Relaxed structures: R-3c AlF3(10-11) on P63/mmc WSe2(0001)

4 cells of AlF3(10-11) on 9 of WSe2(0001), with [1-10-1] along [11-20]; the film is strained by +3.2% and −2.2% in the plane and +0.7% along its normal. The learned potential PET-MAD placed the film on the substrate, for up to three pairs of terminations. DFT then relaxed up to 6 Å on each side of the interface, with the rest of the substrate held and the rest of the film rigid, and the same atoms of each slab alone.

The interface (40 Al, 120 F, 72 Se and 36 W atoms), relaxed in r2SCAN+rVV10:
268
Lattice="9.8979 0 0 -4.949 8.5719 0 0 0 60.48" pbc="T T F"
Se 1.656 0.946 7.091
Se 4.955 0.946 7.091
Se 8.255 0.946 7.091
Se 0.006 3.803 7.091
Se 3.306 3.803 7.091
Se 6.605 3.803 7.091
Se -1.643 6.66 7.091
Se 1.656 6.66 7.091
Se 4.955 6.66 7.091
W 0.004 1.898 8.755
W 3.303 1.898 8.755
W 6.602 1.898 8.755
W -1.646 4.755 8.755
W 1.653 4.755 8.755
W 4.953 4.755 8.755
W -3.296 7.613 8.755
W 0.004 7.613 8.755
W 3.303 7.613 8.755
Se 1.654 0.945 10.415
Se 4.953 0.945 10.415
Se 8.252 0.945 10.415
Se 0.004 3.802 10.415
Se 3.303 3.802 10.415
Se 6.603 3.802 10.415
Se -1.646 6.66 10.415
Se 1.653 6.66 10.415
Se 4.953 6.66 10.415
Se 0 1.905 13.731
Se 3.299 1.905 13.731
Se 6.599 1.905 13.731
Se -1.65 4.762 13.731
Se 1.65 4.762 13.731
Se 4.949 4.762 13.731
Se -3.299 7.619 13.731
Se 0 7.619 13.731
Se 3.299 7.619 13.731
W 1.65 0.952 15.398
W 4.949 0.952 15.398
W 8.248 0.952 15.398
W 0 3.81 15.398
W 3.299 3.81 15.398
W 6.599 3.81 15.398
W -1.65 6.667 15.398
W 1.65 6.667 15.398
W 4.949 6.667 15.398
Se 0 1.905 17.064
Se 3.299 1.905 17.064
Se 6.599 1.905 17.064
Se -1.65 4.762 17.064
Se 1.65 4.762 17.064
Se 4.949 4.762 17.064
Se -3.299 7.619 17.064
Se 0 7.619 17.064
Se 3.299 7.619 17.064
Se 1.65 0.952 20.273
Se 4.949 0.952 20.273
Se 8.248 0.952 20.273
Se 0 3.81 20.273
Se 3.299 3.81 20.273
Se 6.599 3.81 20.273
Se -1.65 6.667 20.273
Se 1.65 6.667 20.273
Se 4.949 6.667 20.273
W 0 1.905 21.939
W 3.299 1.905 21.939
W 6.599 1.905 21.939
W -1.65 4.762 21.939
W 1.65 4.762 21.939
W 4.949 4.762 21.939
W -3.299 7.619 21.939
W 0 7.619 21.939
W 3.299 7.619 21.939
Se 1.65 0.952 23.605
Se 4.949 0.952 23.605
Se 8.248 0.952 23.605
Se 0 3.81 23.605
Se 3.299 3.81 23.605
Se 6.599 3.81 23.605
Se -1.65 6.667 23.605
Se 1.65 6.667 23.605
Se 4.949 6.667 23.605
Se 1.664 2.815 26.948
Se 4.967 2.816 26.945
Se -3.276 5.681 26.941
Se 0.017 5.678 26.944
Se 3.316 5.681 26.93
Se -4.927 8.541 26.946
Se -1.63 8.536 26.948
Se 1.666 8.54 26.947
Se 8.267 2.819 26.954
W 0.017 1.868 28.622
W 3.316 1.869 28.613
W 6.617 1.87 28.618
W -1.631 4.726 28.612
W 1.673 4.725 28.602
W 4.964 4.731 28.596
W -3.28 7.582 28.61
W 0.02 7.582 28.611
W 3.32 7.58 28.6
Se 1.671 2.828 30.279
Se 4.961 2.837 30.266
Se 8.264 2.825 30.287
Se 0.033 5.672 30.266
Se 3.32 5.679 30.265
Se 6.605 5.673 30.266
Se -1.63 8.535 30.281
Se 1.676 8.527 30.272
Se 4.965 8.525 30.274
F -1.577 6.117 32.788
F 5.832 1.525 32.912
F 0.116 1.62 32.914
F 2.061 5.463 33.35
F 4.665 5.868 33.489
F 2.55 1.365 33.92
Al 1.011 2.035 34.232
Al 3.218 6.293 34.227
Al -1.805 6.567 34.316
Al 5.587 2.213 34.35
F -0.571 3.014 34.813
F 4.263 3.182 34.792
F -3.246 7.339 34.774
F 1.857 7.445 34.802
F 6.835 3.232 34.967
F -0.645 7.587 35.062
F 1.765 3.359 35.194
F 4.167 7.599 35.183
F -1.672 5.251 35.426
F 0.691 0.984 35.633
F 5.682 1.021 35.589
F 3.249 5.322 35.726
Al -1.646 3.529 36.086
Al 0.79 7.846 36.147
Al 3.18 3.612 36.207
Al -4.3 7.867 36.169
F 3.209 1.894 36.779
F 8.135 1.877 36.786
F 0.708 6.165 36.775
F 5.658 6.171 36.788
F -2.78 8.163 37.13
F 4.679 3.839 37.172
F -0.295 3.888 37.184
F 2.174 8.164 37.2
F 7.123 4.15 37.396
F -0.325 8.41 37.461
F 2.172 4.129 37.588
F 4.65 8.432 37.574
Al 3.173 0.689 38.133
Al 5.671 4.971 38.135
Al 8.13 0.699 38.163
Al 0.706 4.984 38.161
F 1.697 1.497 38.778
F 6.65 1.515 38.782
F -0.773 5.805 38.775
F 4.19 5.79 38.784
F -0.78 1.81 39.147
F 4.169 1.81 39.147
F -3.255 6.096 39.147
F 1.694 6.096 39.147
F 0.711 3.791 39.505
F 5.659 3.791 39.505
F -1.764 8.077 39.505
F 3.185 8.077 39.505
Al 0.671 2.095 40.134
Al 5.62 2.095 40.134
Al -1.804 6.381 40.134
Al 3.145 6.381 40.134
F 0.624 0.401 40.775
F 5.573 0.401 40.775
F -1.851 4.687 40.775
F 3.098 4.687 40.775
F 2.121 2.377 41.122
F 7.07 2.377 41.122
F -0.353 6.663 41.122
F 4.596 6.663 41.122
F -0.37 2.684 41.491
F 4.579 2.684 41.491
F -2.845 6.97 41.491
F 2.104 6.97 41.491
Al -1.868 3.484 42.12
Al 3.081 3.484 42.12
Al -4.342 7.77 42.12
Al 0.607 7.77 42.12
F 4.061 0.003 42.746
F 9.01 0.003 42.746
F 1.586 4.289 42.746
F 6.535 4.289 42.746
F 1.567 0.308 43.114
F 6.516 0.308 43.114
F -0.908 4.594 43.114
F 4.041 4.594 43.114
F 3.058 2.289 43.472
F 8.007 2.289 43.472
F 0.583 6.575 43.472
F 5.532 6.575 43.472
Al 3.018 0.593 44.102
Al 7.967 0.593 44.102
Al 0.544 4.879 44.102
Al 5.493 4.879 44.102
F 0.496 3.185 44.742
F 5.445 3.185 44.742
F -1.978 7.471 44.742
F 2.971 7.471 44.742
F -0.48 0.875 45.089
F 4.468 0.875 45.089
F -2.955 5.161 45.089
F 1.994 5.161 45.089
F 1.977 1.182 45.458
F 6.926 1.182 45.458
F -0.497 5.468 45.458
F 4.452 5.468 45.458
Al 0.48 1.982 46.088
Al 5.429 1.982 46.088
Al -1.995 6.268 46.088
Al 2.954 6.268 46.088
F -1.015 2.787 46.713
F 3.933 2.787 46.713
F -3.49 7.072 46.713
F 1.459 7.072 46.713
F 1.44 3.092 47.082
F 6.389 3.092 47.082
F -1.035 7.377 47.082
F 3.914 7.377 47.082
F 0.456 0.787 47.44
F 5.405 0.787 47.44
F -2.018 5.072 47.44
F 2.931 5.072 47.44
Al 2.897 3.374 48.059
Al 7.874 3.395 48.078
Al 0.45 7.68 48.078
Al 5.371 7.66 48.059
F 2.831 1.654 48.648
F 5.306 5.94 48.648
F 7.848 1.724 48.736
F 0.424 6.01 48.736
F 4.362 3.604 49.076
F -0.611 3.793 49.112
F -3.061 7.889 49.076
F 1.864 8.079 49.112
F 1.877 3.917 49.437
F 6.795 3.95 49.439
F -0.628 8.236 49.439
F 4.352 8.203 49.437
Al 2.835 0.497 50.007
Al 5.31 4.784 50.007
Al 7.909 0.563 50.127
Al 0.486 4.849 50.127
F 1.355 1.182 50.669
F 3.83 5.468 50.669
F 6.42 1.414 50.819
F -1.004 5.7 50.819
F 3.885 1.615 50.921
F 6.36 5.901 50.921
F 8.934 1.656 51.031
F 1.51 5.942 51.031
F 0.304 3.701 51.479
F 5.358 3.699 51.528
F -2.066 7.985 51.528
F 2.779 7.987 51.479
Al 5.225 2.027 51.9
Al -2.198 6.313 51.9
Al 0.649 2.072 52.097
Al 3.124 6.358 52.097
F 2.203 2.456 52.645
F 4.677 6.742 52.645
F -0.126 1.383 53.382
F 5.317 1.41 53.394
F -2.106 5.696 53.394
F 2.349 5.67 53.382

The strained slab of R-3c AlF3(10-11) alone (40 Al and 120 F atoms), relaxed in r2SCAN+rVV10:
160
Lattice="9.8979 0 0 -4.949 8.5719 0 0 0 34.56" pbc="T T F"
F 5.774 1.819 6.975
F -1.699 6.025 6.99
F 2.693 5.936 7.107
F 0.146 1.496 7.185
F 2.561 1.301 8.191
F 5.066 5.61 8.22
Al 1.021 1.964 8.501
Al 5.592 2.219 8.524
Al 3.519 6.284 8.488
Al -1.847 6.492 8.529
F -0.557 2.965 9.074
F 4.255 3.115 9.069
F 1.914 7.237 9.076
F -3.175 7.406 9.069
F 6.838 3.171 9.232
F -0.587 7.449 9.218
F 1.771 3.357 9.369
F 4.263 7.656 9.382
F 5.726 0.899 9.629
F -1.694 5.19 9.65
F 3.203 5.281 9.921
F 0.746 0.998 9.961
Al -1.651 3.488 10.334
Al 0.82 7.771 10.327
Al 3.171 3.582 10.444
Al -4.242 7.865 10.462
F 8.129 1.842 11.035
F 3.183 1.882 11.04
F 0.698 6.127 11.033
F 5.661 6.16 11.039
F 4.657 3.837 11.421
F -0.303 3.864 11.425
F -2.753 8.111 11.437
F 2.167 8.155 11.421
F 7.121 4.137 11.64
F -0.307 8.427 11.625
F 2.163 4.099 11.819
F 4.641 8.377 11.834
Al 3.2 0.665 12.382
Al 8.13 0.668 12.409
Al 5.673 4.947 12.381
Al 0.706 4.955 12.41
F 1.715 1.477 13.026
F 6.658 1.491 13.028
F -0.773 5.766 13.029
F 4.192 5.758 13.034
F -0.769 1.781 13.394
F 4.18 1.781 13.394
F -3.244 6.066 13.394
F 1.705 6.066 13.394
F 0.722 3.762 13.752
F 5.671 3.762 13.752
F -1.753 8.047 13.752
F 3.196 8.047 13.752
Al 0.682 2.066 14.382
Al 5.631 2.066 14.382
Al -1.792 6.351 14.382
Al 3.157 6.351 14.382
F 0.635 0.372 15.022
F 5.584 0.372 15.022
F -1.84 4.658 15.022
F 3.109 4.658 15.022
F 2.132 2.348 15.369
F 7.081 2.348 15.369
F -0.342 6.634 15.369
F 4.607 6.634 15.369
F -0.359 2.654 15.738
F 4.59 2.654 15.738
F -2.834 6.94 15.738
F 2.115 6.94 15.738
Al -1.856 3.455 16.367
Al 3.092 3.455 16.367
Al -4.331 7.741 16.367
Al 0.618 7.741 16.367
F 1.597 4.259 16.993
F 6.546 4.259 16.993
F -0.877 8.545 16.993
F 4.072 8.545 16.993
F 1.578 0.278 17.362
F 6.527 0.278 17.362
F -0.896 4.564 17.362
F 4.053 4.564 17.362
F 3.069 2.259 17.719
F 8.018 2.259 17.719
F 0.595 6.545 17.719
F 5.543 6.545 17.719
Al 3.029 0.564 18.349
Al 7.978 0.564 18.349
Al 0.555 4.849 18.349
Al 5.504 4.849 18.349
F 0.508 3.156 18.99
F 5.457 3.156 18.99
F -1.967 7.442 18.99
F 2.982 7.442 18.99
F -0.469 0.846 19.337
F 4.48 0.846 19.337
F -2.944 5.131 19.337
F 2.005 5.131 19.337
F 1.988 1.152 19.706
F 6.937 1.152 19.706
F -0.486 5.438 19.706
F 4.463 5.438 19.706
Al 0.491 1.953 20.335
Al 5.44 1.953 20.335
Al -1.984 6.239 20.335
Al 2.965 6.239 20.335
F -1.004 2.757 20.961
F 3.945 2.757 20.961
F -3.479 7.043 20.961
F 1.47 7.043 20.961
F 1.451 3.062 21.329
F 6.4 3.062 21.329
F -1.024 7.348 21.329
F 3.925 7.348 21.329
F 0.467 0.757 21.687
F 5.416 0.757 21.687
F -2.007 5.043 21.687
F 2.942 5.043 21.687
Al 2.908 3.345 22.306
Al 7.885 3.365 22.326
Al 5.382 7.631 22.306
Al 0.461 7.651 22.326
F 2.842 1.625 22.896
F 5.317 5.911 22.896
F 7.859 1.694 22.983
F 0.436 5.98 22.983
F 4.373 3.574 23.324
F -3.05 7.86 23.324
F -0.599 3.764 23.359
F 1.875 8.05 23.359
F 1.888 3.887 23.685
F 6.807 3.921 23.686
F -0.617 8.207 23.686
F 4.363 8.173 23.685
Al 2.847 0.468 24.254
Al 5.321 4.754 24.254
Al 7.92 0.534 24.374
Al 0.497 4.82 24.374
F 1.366 1.153 24.916
F 3.841 5.439 24.916
F 6.431 1.384 25.067
F -0.993 5.67 25.067
F 3.896 1.586 25.169
F 6.371 5.872 25.169
F 8.945 1.627 25.278
F 1.521 5.913 25.278
F 0.316 3.671 25.726
F 2.79 7.957 25.726
F 5.369 3.67 25.776
F -2.055 7.956 25.776
Al 5.236 1.998 26.147
Al -2.187 6.284 26.147
Al 0.661 2.043 26.345
Al 3.135 6.329 26.345
F 2.214 2.427 26.893
F 4.689 6.713 26.893
F -0.115 1.354 27.629
F 5.329 1.381 27.641
F 2.36 5.64 27.629
F -2.095 5.667 27.641
